Relaxed crystal structures

CoB4 (Pnnm), relaxed in r2SCAN:
{"group": "Pnnm", "cell": {"a": 4.636, "b": 5.273, "c": 2.961}, "sites": [["Co", "2a", 0, 0, 0], ["B", "4g", 0.2524, 0.3072, 0], ["B", "4g", 0.1459, 0.6205, 0]]}

CoB2 (Pnma), relaxed in r2SCAN:
{"group": "Pnma", "cell": {"a": 4.842, "b": 4.81, "c": 3.718}, "sites": [["Co", "4c", 0.0305, 0.25, 0.1235], ["B", "8d", 0.3403, 0.5704, 0.107]]}
